Relaxed structures: Fm-3m CrN(100) on Pm-3m SrZrO3(100)

2 cells of CrN(100) on 2 of SrZrO3(100), with [011] along [011]; the film is strained by +1.6% and −1.9% in the plane and +0.2% along its normal. The learned potential PET-MAD placed the film on the substrate, for up to three pairs of terminations. DFT then relaxed up to 6 Å on each side of the interface, with the rest of the substrate held and the rest of the film rigid, and the same atoms of each slab alone.

The interface (44 Cr, 44 N, 30 O, 10 Sr and 10 Zr atoms), relaxed in r2SCAN+rVV10:
138
Lattice="4.1398 4.1398 0 -4.1398 4.1398 0 0 0 56" pbc="T T F"
O 2.052 2.053 7.236
O 2.052 6.193 7.236
Sr -4.128 4.151 7.547
Sr 0.012 4.151 7.547
O -0.002 2.063 9.318
Zr 2.069 2.069 9.261
O -2.073 4.137 9.318
O 2.067 4.137 9.318
O -0.002 6.203 9.318
Zr 2.069 6.209 9.261
O 2.069 2.069 11.393
O 2.069 6.209 11.393
Sr 0 4.137 11.454
Sr 0 8.277 11.454
Zr -2.07 2.07 13.449
O 0 2.07 13.449
Zr 2.07 2.07 13.449
O -2.07 4.14 13.449
O 2.07 4.14 13.449
O 0 6.21 13.449
Sr 0 0 15.519
O -2.07 2.07 15.519
O 2.07 2.07 15.519
Sr 0 4.14 15.519
Zr -2.07 2.07 17.589
O 0 2.07 17.589
Zr 2.07 2.07 17.589
O -2.07 4.14 17.589
O 2.07 4.14 17.589
O 0 6.21 17.589
Sr 0 0 19.659
O -2.07 2.07 19.659
O 2.07 2.07 19.659
Sr 0 4.14 19.659
O 0 1.596 21.62
Zr -2.062 2.067 21.714
Zr 2.062 2.067 21.714
O -1.61 4.141 21.73
O 1.609 4.141 21.73
O 0 6.655 21.822
Sr 0 0.092 23.849
O -1.839 2.055 23.77
O 1.838 2.056 23.769
Sr 0 4.075 23.849
O 0 6.195 25.706
O -2.079 4.14 25.832
O 2.082 4.14 25.834
Zr -2.067 6.211 25.806
Zr 2.067 6.211 25.807
O 0 2.078 25.915
Cr 0.014 2.058 27.996
Cr -2.061 4.127 27.991
Cr 2.081 4.128 27.991
N -2.061 6.205 28
Cr 0.01 6.198 28.011
N 2.068 6.206 28.002
N 0.004 4.139 28.068
N 0.003 8.271 28.066
N -2.138 4.212 30.04
N 2.002 4.212 30.04
N -0.075 6.279 30.032
Cr -0.067 0.067 30.054
Cr -2.136 2.138 30.07
N -0.073 2.138 30.051
Cr 1.999 2.138 30.071
Cr -0.066 4.204 30.054
Cr -0.146 2.216 32.133
N 1.925 2.216 32.127
Cr -2.217 4.285 32.133
Cr 1.924 4.285 32.133
Cr -0.144 6.355 32.139
N 1.923 6.355 32.126
N -0.145 4.285 32.158
N 3.995 4.283 32.158
Cr -0.218 0.218 34.2
Cr -2.288 2.288 34.2
N -0.218 2.288 34.2
Cr 1.851 2.288 34.2
N -2.288 4.358 34.2
Cr -0.218 4.358 34.2
N 1.851 4.358 34.2
N -0.218 6.428 34.2
N -0.293 0.293 36.277
N -2.363 2.363 36.277
Cr -0.293 2.363 36.277
N 1.777 2.363 36.277
Cr -2.363 4.433 36.277
N -0.293 4.433 36.277
Cr 1.777 4.433 36.277
Cr -0.293 6.503 36.277
Cr -0.368 0.368 38.354
Cr -2.438 2.438 38.354
N -0.368 2.438 38.354
Cr 1.702 2.438 38.354
N -2.438 4.508 38.354
Cr -0.368 4.508 38.354
N 1.702 4.508 38.354
N -0.368 6.578 38.354
N -0.443 0.443 40.431
N -2.513 2.513 40.431
Cr -0.443 2.513 40.431
N 1.627 2.513 40.431
Cr -2.513 4.583 40.431
N -0.443 4.583 40.431
Cr 1.627 4.583 40.431
Cr -0.443 6.653 40.431
Cr -0.518 0.518 42.508
Cr -2.588 2.588 42.508
N -0.518 2.588 42.508
Cr 1.552 2.588 42.508
N -2.588 4.658 42.508
Cr -0.518 4.658 42.508
N 1.552 4.658 42.508
N -0.518 6.728 42.508
N -0.593 0.593 44.584
N -2.663 2.663 44.584
Cr -0.593 2.663 44.584
N 1.477 2.663 44.584
Cr -2.663 4.733 44.584
N -0.593 4.733 44.584
Cr 1.477 4.733 44.584
Cr -0.593 6.803 44.584
Cr -0.668 0.668 46.661
Cr -2.738 2.738 46.661
N -0.668 2.738 46.661
Cr 1.402 2.738 46.661
N -2.738 4.808 46.661
Cr -0.668 4.808 46.661
N 1.402 4.808 46.661
N -0.668 6.877 46.661
N -0.743 0.743 48.738
N -2.813 2.813 48.738
Cr -0.743 2.813 48.738
N 1.327 2.813 48.738
Cr -2.813 4.882 48.738
N -0.743 4.883 48.738
Cr 1.327 4.883 48.738
Cr -0.743 6.952 48.738

The strained slab of Fm-3m CrN(100) alone (44 Cr and 44 N atoms), relaxed in r2SCAN+rVV10:
88
Lattice="4.1398 4.1398 0 -4.1398 4.1398 0 0 0 34.56" pbc="T T F"
N -2.067 2.067 6.938
N -4.137 4.137 6.938
N 0.003 4.137 6.938
N -2.067 6.207 6.938
Cr 0.021 2.049 6.992
Cr -2.049 4.119 6.992
Cr 2.091 4.119 6.992
Cr 0.021 6.188 6.992
Cr -0.062 0.062 8.989
Cr -2.132 2.132 8.989
Cr 2.008 2.132 8.989
N -0.083 2.153 8.967
N -2.153 4.223 8.967
Cr -0.062 4.202 8.989
N 1.987 4.223 8.967
N -0.083 6.293 8.967
N -0.146 0.146 11.069
N -2.216 2.216 11.069
Cr -0.144 2.214 11.068
N 1.924 2.216 11.069
Cr -2.214 4.284 11.068
N -0.146 4.285 11.069
Cr 1.926 4.284 11.068
Cr -0.144 6.354 11.068
Cr -0.219 0.219 13.126
Cr -2.289 2.289 13.126
N -0.219 2.289 13.126
Cr 1.85 2.289 13.126
N -2.289 4.359 13.126
Cr -0.219 4.359 13.126
N 1.85 4.359 13.126
N -0.219 6.429 13.126
N -0.294 0.294 15.203
N -2.364 2.364 15.203
Cr -0.294 2.364 15.203
N 1.776 2.364 15.203
Cr -2.364 4.434 15.203
N -0.294 4.434 15.203
Cr 1.776 4.434 15.203
Cr -0.294 6.504 15.203
Cr -0.369 0.369 17.28
Cr -2.439 2.439 17.28
N -0.369 2.439 17.28
Cr 1.701 2.439 17.28
N -2.439 4.509 17.28
Cr -0.369 4.509 17.28
N 1.701 4.509 17.28
N -0.369 6.579 17.28
N -0.444 0.444 19.357
N -2.514 2.514 19.357
Cr -0.444 2.514 19.357
N 1.626 2.514 19.357
Cr -2.514 4.584 19.357
N -0.444 4.584 19.357
Cr 1.626 4.584 19.357
Cr -0.444 6.654 19.357
Cr -0.519 0.519 21.434
Cr -2.589 2.589 21.434
N -0.519 2.589 21.434
Cr 1.551 2.589 21.434
N -2.589 4.659 21.434
Cr -0.519 4.659 21.434
N 1.551 4.659 21.434
N -0.519 6.729 21.434
N -0.594 0.594 23.511
N -2.664 2.664 23.511
Cr -0.594 2.664 23.511
N 1.476 2.664 23.511
Cr -2.664 4.734 23.511
N -0.594 4.734 23.511
Cr 1.476 4.734 23.511
Cr -0.594 6.804 23.511
Cr -0.669 0.669 25.587
Cr -2.739 2.739 25.587
N -0.669 2.739 25.587
Cr 1.401 2.739 25.587
N -2.739 4.809 25.587
Cr -0.669 4.809 25.587
N 1.401 4.809 25.587
N -0.669 6.879 25.587
N -0.744 0.744 27.664
N -2.814 2.814 27.664
Cr -0.744 2.814 27.664
N 1.326 2.814 27.664
Cr -2.814 4.884 27.664
N -0.744 4.884 27.664
Cr 1.326 4.884 27.664
Cr -0.744 6.954 27.664
